Relaxed structures from a DFT study of interstitial Li at the threading mixed (a+c) dislocation in GaN (P63mc)

They can include metastable forms and reference structures, such as a clean host or a free molecule. Learned potentials proposed many of the starting structures, and made any amorphous part.

The defect in the dipole's cell (Ga336LiN336, charge +1), relaxed in r2SCAN:
673
Lattice="19.2073 -19.3712 2.4399 18.9034 19.3712 -3.2153 0 0 10.3674" pbc="T T T"
N 13.781 12.001 -2.013
N 21.73 9.21 -1.763
N 17.012 11.967 -1.796
N 23.364 11.991 -1.778
N 20.211 11.973 -1.721
N 15.614 14.815 -1.692
N 18.807 14.755 -1.6
N 21.969 14.758 -1.605
Ga 28.046 7.448 -1.523
Ga 13.718 10.105 -1.476
Ga 26.463 10.162 -1.374
N 20.66 17.537 -1.395
N 17.485 17.565 -1.385
Ga 15.312 7.26 -1.346
Ga 26.615 4.723 -1.152
Ga 24.918 7.426 -1.21
Ga 16.931 10.091 -1.221
Ga 23.319 10.156 -1.169
Ga 15.418 12.922 -1.216
Ga 24.962 12.916 -1.173
Ga 18.561 7.335 -1.12
Ga 21.765 7.385 -1.081
Ga 20.143 10.122 -1.12
Ga 18.631 12.888 -1.071
Ga 21.813 12.904 -1.06
Ga 23.497 4.657 -0.957
Ga 20.326 4.609 -0.919
Ga 17.25 15.691 -0.927
Ga 20.422 15.673 -0.894
Ga 28.586 2.098 -0.832
Ga 22.266 1.875 -0.663
Ga 25.415 1.944 -0.738
Ga 19.116 18.453 -0.672
Ga 35.355 0.967 -0.602
Ga 32.209 1.232 -0.615
Ga 19.114 1.823 -0.64
Ga 30.296 -0.508 -0.538
Ga 27.249 -0.733 -0.431
N 32.568 4.769 -0.394
N 7.088 4.654 -0.266
Ga 12.841 0.54 -0.125
Ga 34.167 3.768 -0.12
N 10.36 4.584 -0.092
Ga 29.073 -3.326 0.037
Ga 9.884 0.846 0.042
N 8.87 7.414 -0.043
Ga 3.586 0.926 0.072
Ga 6.742 0.919 0.055
N 10.542 10.231 0.147
N 29.549 4.805 0.239
Ga 16.764 -3.803 0.298
Ga 5.452 3.704 0.277
Ga 8.658 3.671 0.347
N 12.126 7.322 0.259
N 13.73 4.399 0.429
N 27.982 7.474 0.416
N 31.662 -4.504 0.502
Ga 7.214 6.481 0.466
N 13.761 10.121 0.493
Ga 11.928 3.573 0.576
N 15.344 7.255 0.625
N 26.415 10.185 0.57
N 12.196 -4.777 0.719
Ga 31.183 4.091 0.69
Ga 10.428 6.416 0.666
N 24.893 7.421 0.735
N 16.944 10.099 0.744
Ga 15.389 -6.595 0.818
N 26.585 4.699 0.789
N 18.574 7.319 0.841
N 20.135 10.128 0.836
N 23.292 10.167 0.78
N 15.433 12.94 0.754
N 24.913 12.949 0.774
N 10.647 -7.442 0.877
Ga 31.36 -6.351 0.944
N 17.121 4.493 0.931
Ga 29.607 6.61 0.864
N 21.762 7.375 0.871
Ga 12.091 9.191 0.923
N 18.617 12.909 0.887
N 21.78 12.929 0.892
N 20.349 4.579 1.04
N 23.503 4.633 0.992
N 17.234 15.725 1.03
N 33.498 -1.698 1.075
N 28.633 2.024 1.116
Ga 13.679 6.276 1.052
Ga 28.026 9.275 1.051
N 20.382 15.708 1.059
N 7.564 -7.389 1.237
Ga 13.836 -4.065 1.177
N 25.444 1.907 1.216
Ga 15.321 9.125 1.244
Ga 13.803 11.947 1.184
Ga 12.277 -6.588 1.326
N 9.233 -4.668 1.269
N 32.248 1.302 1.325
N 15.989 1.641 1.344
N 19.139 1.78 1.317
N 22.294 1.842 1.292
Ga 26.504 6.541 1.297
Ga 24.892 9.25 1.341
N 19.073 18.493 1.281
Ga 33.222 -3.592 1.384
N 30.272 -0.505 1.38
N 35.371 1.008 1.356
Ga 28.188 3.852 1.373
Ga 16.968 6.378 1.424
Ga 18.543 9.179 1.438
Ga 17.002 11.949 1.421
Ga 10.699 -9.244 1.49
N 6.184 -4.608 1.509
N 27.259 -0.77 1.505
Ga 23.373 6.486 1.511
Ga 21.738 9.22 1.469
Ga 20.203 11.965 1.507
Ga 23.368 11.989 1.457
Ga 15.62 14.773 1.522
N 11.198 -1.984 1.562
N 21.026 -0.959 1.623
N 24.166 -0.904 1.564
Ga 15.579 3.512 1.581
Ga 20.198 6.443 1.554
Ga 18.792 14.736 1.624
Ga 21.953 14.745 1.626
N 8.068 -1.846 1.693
N 14.744 -1.363 1.693
N 17.866 -1.055 1.702
Ga 18.796 3.648 1.737
Ga 21.981 3.704 1.749
Ga 25.116 3.76 1.651
Ga 9.175 -6.505 1.779
Ga 10.835 -3.823 1.849
N 4.917 -1.828 1.78
Ga 35.159 -0.871 1.795
N 12.82 0.574 1.803
N 34.141 3.845 1.814
Ga 17.471 17.538 1.839
Ga 20.638 17.517 1.833
N 22.946 -3.703 1.884
N 26.086 -3.649 1.862
N 29.175 -3.406 1.879
Ga 32.085 -0.618 1.89
Ga 27.101 1.099 1.922
N 19.823 -3.749 1.985
N 3.609 0.948 2.027
N 6.766 0.947 2.009
N 9.898 0.89 1.993
Ga 20.77 0.915 2.048
Ga 23.924 0.97 1.995
Ga 30.362 1.496 1.992
N 23.077 -14.72 2.133
N 24.795 -6.46 2.126
Ga 7.785 -3.705 2.144
Ga 17.642 0.831 2.089
Ga 33.855 1.991 2.131
N 19.904 -14.727 2.198
N 23.263 -9.229 2.245
N 21.602 -6.493 2.156
N 16.742 -3.884 2.233
Ga 28.924 -1.566 2.201
Ga 14.64 0.578 2.244
N 5.479 3.729 2.234
N 21.63 -11.984 2.267
N 24.832 -11.961 2.256
N 20.085 -9.256 2.343
N 26.489 -9.187 2.317
N 18.457 -6.546 2.349
N 28.057 -6.391 2.283
Ga 4.667 -3.688 2.277
Ga 22.65 -1.832 2.327
Ga 25.795 -1.762 2.275
N 8.691 3.709 2.31
N 16.782 -14.673 2.384
N 18.472 -11.98 2.425
Ga 19.508 -1.885 2.409
Ga 12.869 -1.4 2.402
Ga 9.711 -0.998 2.392
N 7.24 6.502 2.426
Ga 16.363 -2.04 2.518
Ga 3.374 -0.917 2.515
Ga 6.537 -0.924 2.467
N 11.962 3.605 2.535
N 31.059 3.746 2.5
Ga 19.629 -18.449 2.552
N 16.931 -9.267 2.605
Ga 21.428 -4.628 2.647
Ga 24.562 -4.583 2.585
Ga 27.779 -4.469 2.596
N 10.465 6.438 2.633
Ga 21.484 -15.681 2.736
N 15.335 -11.948 2.74
Ga 11.561 1.704 2.724
Ga 8.389 1.825 2.739
Ga 5.224 1.859 2.728
Ga 18.342 -15.682 2.847
Ga 23.216 -7.375 2.812
N 15.331 -6.567 2.756
Ga 18.352 -4.693 2.832
Ga 2.06 1.85 2.753
N 29.547 6.538 2.801
Ga 20.062 -12.924 2.941
Ga 23.225 -12.903 2.856
Ga 21.689 -10.158 2.927
Ga 24.872 -10.118 2.906
Ga 20.069 -7.42 2.927
Ga 26.431 -7.311 2.868
N 31.433 -6.351 2.913
Ga 32.671 4.667 2.855
N 12.126 9.196 2.898
N 13.787 -9.247 2.999
N 13.717 -3.776 2.993
Ga 7.105 4.624 2.956
N 13.735 6.292 3.03
N 27.977 9.242 2.991
Ga 18.545 -10.173 3.106
Ga 28.087 -10.097 3.054
Ga 10.36 4.535 3.121
Ga 16.937 -12.898 3.172
N 12.207 -11.901 3.185
Ga 16.956 -7.451 3.218
Ga 29.689 -7.259 3.206
N 26.45 6.493 3.239
Ga 8.852 7.391 3.173
N 15.351 9.126 3.215
N 13.834 11.957 3.158
N 12.215 -6.529 3.265
Ga 15.3 -4.73 3.314
N 33.28 -3.553 3.341
N 28.091 3.753 3.313
N 24.864 9.232 3.286
Ga 15.41 -10.154 3.435
N 10.642 -9.209 3.43
N 16.993 6.362 3.388
N 18.556 9.176 3.397
N 21.731 9.21 3.42
Ga 10.493 10.198 3.356
N 17.023 11.961 3.387
N 23.365 11.991 3.406
N 15.528 3.519 3.524
Ga 29.696 4.748 3.483
N 20.189 6.42 3.51
N 23.341 6.454 3.46
Ga 12.08 7.287 3.467
N 20.215 11.971 3.462
N 15.631 14.797 3.485
Ga 13.832 -12.811 3.581
N 25.053 3.707 3.596
N 18.813 14.752 3.581
N 21.971 14.758 3.578
Ga 13.836 -7.453 3.659
N 9.114 -6.462 3.722
N 35.13 -0.831 3.749
N 18.759 3.617 3.695
N 21.934 3.662 3.702
Ga 13.753 4.407 3.66
Ga 28.046 7.45 3.66
Ga 13.729 10.078 3.709
Ga 31.81 -4.656 3.78
N 10.737 -3.736 3.783
N 32.074 -0.619 3.83
Ga 15.315 7.252 3.839
Ga 26.463 10.162 3.81
N 20.66 17.537 3.789
N 17.486 17.563 3.797
Ga 12.269 -10.113 3.857
N 27.038 1.045 3.881
N 30.288 1.356 3.931
Ga 12.348 -4.73 3.966
N 17.595 0.789 4.038
N 20.719 0.865 4.001
N 23.867 0.918 3.951
Ga 26.614 4.726 4.031
Ga 24.918 7.427 3.974
Ga 16.936 10.086 3.962
Ga 23.32 10.156 4.014
Ga 15.437 12.911 3.972
Ga 24.963 12.916 4.01
Ga 10.715 -7.42 4.122
N 7.716 -3.653 4.088
N 28.847 -1.601 4.149
N 33.846 2.067 4.081
Ga 17.08 4.54 4.146
Ga 18.563 7.332 4.063
Ga 21.765 7.385 4.102
Ga 20.145 10.121 4.064
Ga 18.637 12.886 4.112
Ga 21.815 12.904 4.123
N 4.612 -3.646 4.226
N 25.746 -1.815 4.235
N 14.601 0.55 4.176
Ga 23.494 4.659 4.227
N 22.597 -1.886 4.281
Ga 33.492 -1.733 4.297
N 12.813 -1.322 4.337
Ga 28.583 2.105 4.349
Ga 20.326 4.609 4.265
Ga 17.26 15.688 4.251
Ga 20.426 15.673 4.288
N 19.456 -1.941 4.362
N 6.478 -0.875 4.422
N 9.65 -0.942 4.351
Ga 25.406 1.955 4.444
N 19.647 -18.423 4.507
Ga 7.592 -7.387 4.479
Ga 9.265 -4.692 4.514
N 24.514 -4.633 4.542
N 16.36 -2.12 4.467
N 3.322 -0.876 4.468
Ga 19.113 1.823 4.544
Ga 22.262 1.877 4.52
Ga 19.116 18.452 4.51
N 21.37 -4.676 4.596
N 27.703 -4.556 4.556
Ga 30.288 -0.494 4.648
Ga 35.352 0.965 4.581
Ga 32.208 1.236 4.567
Ga 15.967 1.714 4.568
N 21.502 -15.659 4.69
Ga 6.179 -4.622 4.746
N 11.497 1.794 4.681
N 2.011 1.89 4.706
N 5.18 1.901 4.683
N 8.35 1.878 4.695
N 18.346 -15.653 4.796
N 23.237 -12.886 4.811
N 23.195 -7.395 4.767
N 26.441 -7.331 4.836
N 18.27 -4.754 4.775
Ga 11.145 -2.073 4.797
Ga 24.133 -0.863 4.794
Ga 27.215 -0.696 4.751
N 32.57 4.771 4.79
N 20.055 -12.909 4.89
N 21.676 -10.157 4.877
N 24.882 -10.113 4.864
N 20.023 -7.442 4.874
Ga 8.037 -1.879 4.92
Ga 14.714 -1.285 4.932
Ga 17.845 -0.995 4.926
Ga 21 -0.919 4.852
N 7.089 4.656 4.918
N 28.119 -10.094 5.022
Ga 4.891 -1.849 5.009
N 16.907 -12.877 5.113
N 18.51 -10.175 5.051
Ga 22.912 -3.67 5.115
Ga 26.023 -3.607 5.09
Ga 28.908 -3.239 5.123
Ga 12.84 0.54 5.058
Ga 34.168 3.768 5.064
N 10.36 4.586 5.092
N 8.871 7.419 5.141
N 16.886 -7.485 5.16
N 29.749 -7.264 5.184
Ga 19.805 -3.712 5.22
Ga 9.883 0.846 5.226
Ga 6.742 0.919 5.239
Ga 18.106 -17.514 5.264
N 15.179 -4.824 5.25
Ga 3.585 0.925 5.256
N 10.544 10.244 5.332
Ga 19.956 -14.761 5.433
Ga 23.112 -14.747 5.363
N 15.353 -10.175 5.376
Ga 21.595 -6.467 5.388
Ga 24.768 -6.432 5.351
N 29.548 4.806 5.423
N 12.126 7.326 5.442
N 13.762 -12.861 5.52
Ga 21.658 -11.994 5.501
Ga 24.839 -11.97 5.482
Ga 23.264 -9.218 5.475
Ga 26.469 -9.181 5.538
Ga 28.009 -6.357 5.499
Ga 16.762 -3.803 5.482
Ga 5.452 3.704 5.46
Ga 8.658 3.671 5.531
Ga 16.856 -14.721 5.625
Ga 20.109 -9.248 5.58
N 13.759 -7.49 5.598
Ga 18.475 -6.519 5.59
N 31.693 -4.562 5.629
N 13.729 4.401 5.613
Ga 7.215 6.482 5.65
N 27.982 7.474 5.6
Ga 18.522 -11.998 5.665
N 13.755 10.133 5.68
N 12.205 -10.145 5.796
Ga 16.977 -9.279 5.847
Ga 11.928 3.574 5.76
N 15.342 7.258 5.81
N 26.414 10.185 5.753
N 12.196 -4.776 5.903
Ga 31.183 4.094 5.871
Ga 10.428 6.418 5.851
N 24.893 7.421 5.919
N 16.944 10.1 5.927
N 15.429 12.942 5.943
Ga 15.399 -11.986 5.982
Ga 15.388 -6.595 6.002
Ga 31.43 -6.452 6.031
N 26.585 4.699 5.972
Ga 29.607 6.611 6.048
N 18.574 7.319 6.025
N 20.135 10.128 6.02
N 23.292 10.167 5.964
N 24.913 12.949 5.958
N 10.647 -7.442 6.061
N 17.12 4.494 6.115
N 21.761 7.375 6.055
Ga 12.088 9.194 6.11
N 18.616 12.909 6.071
N 21.78 12.928 6.076
Ga 13.844 -9.278 6.243
N 20.348 4.579 6.224
N 23.503 4.633 6.176
Ga 13.678 6.278 6.236
Ga 28.026 9.275 6.235
N 17.256 15.729 6.21
N 20.389 15.709 6.242
N 33.496 -1.711 6.254
N 28.634 2.022 6.298
Ga 12.276 -11.94 6.428
N 7.565 -7.389 6.421
Ga 13.836 -4.065 6.361
N 25.442 1.908 6.4
Ga 15.32 9.129 6.432
Ga 13.798 11.951 6.389
Ga 12.277 -6.588 6.51
N 9.233 -4.667 6.452
Ga 33.261 -3.613 6.542
N 35.37 1.005 6.539
N 32.25 1.296 6.508
N 15.988 1.642 6.528
N 19.138 1.78 6.501
N 22.292 1.843 6.475
Ga 26.504 6.54 6.481
Ga 24.892 9.25 6.524
N 19.078 18.495 6.464
N 30.274 -0.514 6.566
Ga 28.188 3.852 6.557
Ga 16.967 6.38 6.608
Ga 18.543 9.179 6.622
Ga 17.004 11.947 6.609
Ga 23.369 11.989 6.641
Ga 10.699 -9.244 6.673
N 6.185 -4.608 6.692
N 11.198 -1.984 6.746
N 24.159 -0.901 6.746
N 27.249 -0.761 6.692
Ga 20.198 6.443 6.738
Ga 23.373 6.486 6.695
Ga 21.738 9.22 6.653
Ga 20.203 11.964 6.691
Ga 15.663 14.779 6.717
N 21.024 -0.958 6.806
Ga 15.579 3.512 6.765
Ga 25.115 3.761 6.836
Ga 18.804 14.735 6.811
Ga 21.957 14.745 6.81
N 8.068 -1.845 6.877
N 14.743 -1.363 6.877
N 17.864 -1.055 6.886
Ga 18.795 3.648 6.921
Ga 21.98 3.704 6.933
Ga 9.176 -6.505 6.963
Li 30.506 -4.411 7.049
Ga 10.835 -3.823 7.032
N 26.057 -3.642 7.044
N 29.049 -3.362 6.965
N 4.917 -1.828 6.964
Ga 35.16 -0.875 6.976
N 12.82 0.574 6.987
N 34.141 3.843 6.997
Ga 17.479 17.542 7.026
Ga 20.641 17.517 7.017
N 22.937 -3.702 7.067
Ga 32.09 -0.62 7.072
Ga 27.099 1.107 7.114
N 18.057 -17.467 7.217
N 19.819 -3.749 7.169
N 3.609 0.948 7.21
N 6.766 0.947 7.193
N 9.898 0.89 7.176
Ga 20.769 0.915 7.232
Ga 23.922 0.972 7.18
Ga 30.368 1.504 7.178
N 23.077 -14.719 7.317
N 21.601 -6.493 7.34
N 24.794 -6.457 7.31
Ga 7.785 -3.705 7.327
Ga 17.641 0.831 7.273
Ga 33.857 1.988 7.315
N 19.904 -14.727 7.382
N 24.833 -11.959 7.44
N 23.264 -9.229 7.429
N 16.741 -3.885 7.417
Ga 28.911 -1.535 7.401
Ga 14.64 0.578 7.428
N 5.479 3.729 7.418
N 21.63 -11.984 7.451
N 20.085 -9.257 7.527
N 26.492 -9.181 7.5
N 18.457 -6.546 7.533
N 28.058 -6.361 7.464
Ga 4.668 -3.687 7.46
Ga 22.645 -1.83 7.513
Ga 25.785 -1.753 7.461
N 8.691 3.709 7.494
N 16.782 -14.672 7.568
N 18.472 -11.98 7.609
Ga 19.506 -1.884 7.593
Ga 12.869 -1.4 7.586
Ga 9.711 -0.998 7.575
N 7.241 6.503 7.61
Ga 19.627 -18.45 7.735
Ga 16.362 -2.04 7.702
Ga 3.374 -0.917 7.699
Ga 6.537 -0.924 7.651
N 11.962 3.606 7.719
N 31.058 3.739 7.68
N 16.932 -9.267 7.788
Ga 21.423 -4.628 7.832
Ga 24.545 -4.582 7.776
Ga 27.714 -4.448 7.801
N 10.465 6.44 7.817
Ga 21.484 -15.681 7.92
N 15.335 -11.948 7.924
N 15.331 -6.567 7.94
Ga 11.561 1.705 7.908
Ga 2.06 1.85 7.937
Ga 8.389 1.826 7.923
Ga 5.225 1.859 7.912
Ga 18.342 -15.683 8.03
Ga 23.226 -12.902 8.04
Ga 23.215 -7.375 7.996
N 31.41 -6.277 8.044
Ga 18.35 -4.693 8.017
Ga 32.67 4.663 8.038
N 29.547 6.536 7.985
Ga 20.062 -12.924 8.124
Ga 21.69 -10.158 8.111
Ga 24.873 -10.115 8.09
Ga 20.069 -7.42 8.111
Ga 26.432 -7.306 8.051
Ga 7.106 4.625 8.139
N 12.125 9.2 8.081
Ga 28.087 -10.092 8.24
N 13.787 -9.247 8.182
N 13.716 -3.776 8.177
N 13.735 6.295 8.214
N 27.976 9.241 8.175
Ga 18.545 -10.174 8.29
Ga 10.36 4.537 8.304
Ga 16.937 -12.898 8.355
N 12.207 -11.901 8.368
Ga 16.956 -7.451 8.402
Ga 29.693 -7.246 8.396
N 12.215 -6.529 8.449
N 26.45 6.491 8.423
Ga 8.854 7.394 8.357
N 15.342 9.139 8.398
Ga 15.299 -4.73 8.498
N 33.322 -3.55 8.51
N 28.092 3.747 8.497
N 24.864 9.232 8.47
Ga 10.498 10.21 8.539
Ga 15.41 -10.154 8.619
N 10.642 -9.209 8.614
N 16.99 6.366 8.572
N 23.341 6.453 8.644
N 18.553 9.179 8.582
N 15.529 3.52 8.707
Ga 29.695 4.744 8.668
N 20.188 6.421 8.694
Ga 12.081 7.291 8.652
Ga 13.832 -12.81 8.765
Ga 13.836 -7.453 8.843
N 25.056 3.701 8.781
Ga 13.753 4.409 8.844
N 9.114 -6.462 8.906
N 35.138 -0.83 8.931
N 18.759 3.618 8.879
N 21.935 3.661 8.886
Ga 12.269 -10.113 9.041
N 10.737 -3.736 8.967
N 32.083 -0.624 9.011
Ga 12.348 -4.73 9.149
Ga 31.991 -4.725 9.099
N 23.871 0.915 9.135
N 27.05 1.025 9.07
N 30.29 1.345 9.113
N 17.596 0.789 9.222
N 20.721 0.865 9.185
Ga 10.714 -7.42 9.306
N 7.717 -3.653 9.272
N 33.846 2.065 9.265
Ga 17.079 4.542 9.329
N 4.614 -3.646 9.41
N 25.758 -1.819 9.418
N 28.887 -1.669 9.351
N 14.602 0.55 9.36
N 19.46 -1.941 9.546
N 22.604 -1.885 9.466
Ga 33.505 -1.726 9.489
N 12.814 -1.322 9.52
N 9.651 -0.943 9.534
N 6.479 -0.875 9.605
N 19.647 -18.424 9.69
Ga 7.592 -7.387 9.663
Ga 9.265 -4.692 9.697
N 24.537 -4.627 9.731
N 16.361 -2.12 9.651
N 3.324 -0.875 9.652
N 21.379 -4.674 9.781
N 27.759 -4.54 9.762
Ga 15.968 1.714 9.752
N 21.502 -15.659 9.873
Ga 6.181 -4.622 9.93
N 11.498 1.794 9.865
N 2.012 1.89 9.89
N 5.181 1.9 9.866
N 8.351 1.877 9.879
N 18.346 -15.654 9.979
N 23.238 -12.886 9.994
N 24.883 -10.112 10.048
N 23.198 -7.392 9.951
N 26.444 -7.328 10.017
N 18.274 -4.753 9.959
Ga 11.146 -2.073 9.981
Ga 21.004 -0.919 10.036
Ga 24.144 -0.866 9.98
N 20.056 -12.909 10.074
N 21.677 -10.156 10.061
N 20.024 -7.441 10.058
Ga 8.038 -1.879 10.104
Ga 14.715 -1.285 10.116
Ga 17.847 -0.995 10.109
N 18.51 -10.175 10.234
N 28.121 -10.089 10.207
Ga 4.892 -1.849 10.193
N 16.907 -12.878 10.297
N 16.886 -7.485 10.344
Ga 22.925 -3.67 10.3
Ga 26.062 -3.604 10.282
Ga 18.106 -17.516 10.447
N 29.754 -7.248 10.368
N 15.18 -4.824 10.434
Ga 19.81 -3.711 10.404
Ga 23.112 -14.746 10.546
Ga 24.773 -6.43 10.535
Ga 19.956 -14.761 10.617
N 15.353 -10.176 10.56
Ga 21.597 -6.467 10.572
N 13.761 -12.864 10.704
Ga 21.658 -11.994 10.684
Ga 24.84 -11.969 10.665
Ga 23.265 -9.217 10.659
Ga 26.471 -9.178 10.722
Ga 28.017 -6.36 10.686
Ga 16.856 -14.722 10.809
Ga 18.522 -11.998 10.848
Ga 20.109 -9.247 10.764
N 13.76 -7.49 10.782
Ga 18.476 -6.519 10.774
N 12.205 -10.146 10.98
Ga 16.977 -9.279 11.03
Ga 15.398 -11.987 11.166
Ga 13.843 -9.279 11.427
Ga 12.276 -11.941 11.612
N 18.059 -17.466 12.4
